Relaxed surfaces of Zr2Ti2C3 (C2/m)

Miller indices refer to the conventional cell with roughly a = 10.9 Å, b = 3.3 Å, c = 5.5 Å, beta = 104.3°. A slab's termination, or an adsorbate's site, needn't be the most stable one. Unless it was free, the lattice is the bulk crystal's, which may come from another functional.

A (001) slab (9 C, 6 Ti and 6 Zr atoms), relaxed in r2SCAN:
21
Lattice="3.2556 0 0 1.6278 5.4301 0 0 0 29.3546" pbc="T T F"
Ti 3.256 2.426 7.623
C 1.628 3.632 7.984
Zr 3.256 5.251 8.68
C 3.256 1.341 9.339
Zr 1.628 2.798 10.167
C 3.256 4.42 10.764
Ti 3.256 0.262 11.254
Ti 3.256 3.797 12.811
C 1.628 5.076 13.289
Zr 1.628 1.247 13.948
C 3.256 2.723 14.677
Zr 1.628 4.2 15.407
C 1.628 0.371 16.066
Ti 3.256 1.65 16.543
Ti 3.256 5.185 18.1
C 3.256 1.027 18.591
Zr 1.628 2.649 19.188
C 3.256 4.105 20.015
Zr 3.256 0.196 20.675
C 1.628 1.815 21.371
Ti 3.256 3.021 21.732

A (201) slab (12 C, 8 Ti and 8 Zr atoms), relaxed in r2SCAN:
28
Lattice="3.2556 0 0 1.6278 8.6185 0 0 0 27.4331" pbc="T T F"
Ti 3.256 0.222 7.615
C 3.256 7.622 7.886
Zr 1.628 5.972 8.519
C 3.256 4.422 8.734
Zr 1.628 2.811 9.038
C 3.256 1.066 9.453
Ti 3.256 8.381 9.942
Ti 3.256 4.653 10.883
C 1.628 3.34 11.242
Zr 3.256 1.68 11.696
C 1.628 0.068 12.04
Zr 1.628 7.067 12.372
C 3.256 5.392 12.857
Ti 1.628 4.09 13.264
Ti 1.628 0.37 14.169
C 1.628 7.685 14.576
Zr 3.256 6.01 15.061
C 1.628 4.391 15.393
Zr 3.256 2.779 15.737
C 1.628 1.119 16.191
Ti 1.628 8.425 16.55
Ti 1.628 4.697 17.491
C 3.256 3.393 17.98
Zr 1.628 1.649 18.395
C 3.256 0.038 18.699
Zr 3.256 7.106 18.915
C 1.628 5.456 19.547
Ti 3.256 4.238 19.818

A (31-1) slab (15 C, 10 Ti and 10 Zr atoms), relaxed in r2SCAN:
35
Lattice="6.372 0 0 2.7165 6.3223 0 0 0 24.6786" pbc="T T F"
C 0.023 0.012 7.647
Ti 1.267 1.741 7.678
C 2.87 3.15 7.691
C 6.17 3.168 7.719
Zr 4.613 1.53 7.785
Zr 4.433 4.776 7.759
Ti 7.772 4.624 7.917
Ti 6.047 3.236 9.865
Zr 0.096 0.036 10.016
C 4.704 1.552 9.974
C 4.514 4.741 10.004
C 7.598 4.694 10.007
Zr 2.938 3.066 10.053
Ti 6.116 6.158 10.154
Ti 4.384 4.8 12.146
Zr 4.789 1.587 12.317
C 3.045 3.106 12.339
C 5.927 6.251 12.301
Zr 7.673 4.625 12.361
C 2.881 6.283 12.377
Ti 1.706 1.411 12.533
Ti 6.347 0.054 14.524
Zr 3.152 3.146 14.626
C 1.577 1.471 14.674
C 4.865 1.518 14.671
C 7.758 4.659 14.704
Zr 5.994 6.176 14.663
Ti 6.415 2.976 14.814
Ti 4.691 1.588 16.761
Zr 1.658 1.436 16.919
Zr 7.849 4.682 16.893
C 6.293 3.044 16.959
C 3.221 3.062 16.988
Ti 4.824 4.471 17
C 6.068 6.199 17.032

A (101) slab (15 C, 10 Ti and 10 Zr atoms), relaxed in r2SCAN:
35
Lattice="3.2556 0 0 0 13.3239 0 0 0 23.8031" pbc="T T F"
C 1.628 8.322 7.53
C 1.628 1.77 7.604
Ti 0 3.062 7.64
Zr 0 10.099 7.594
C 1.628 11.75 7.621
Ti 0 7.026 7.672
Zr 0 0.003 7.779
C 0 3.326 9.657
Zr 1.628 5.077 9.653
C 0 6.739 9.708
Ti 1.628 1.95 9.777
C 0 10.116 9.813
Ti 1.628 11.487 9.781
Zr 1.628 8.394 9.879
Zr 0 0.103 11.829
C 1.628 1.743 11.902
C 1.628 5.12 11.915
Ti 0 6.479 11.86
Ti 0 10.33 11.943
C 1.628 11.689 11.888
Zr 0 3.382 11.974
Zr 1.628 8.415 13.924
Ti 1.628 1.535 14.026
Ti 1.628 5.322 14.022
C 0 6.693 13.991
C 0 0.159 14.146
C 0 10.07 14.096
Zr 1.628 11.732 14.15
Zr 0 3.482 16.024
Ti 0 9.783 16.132
Ti 0 0.424 16.164
C 1.628 1.716 16.199
C 1.628 5.059 16.183
Zr 0 6.711 16.209
C 1.628 8.487 16.274
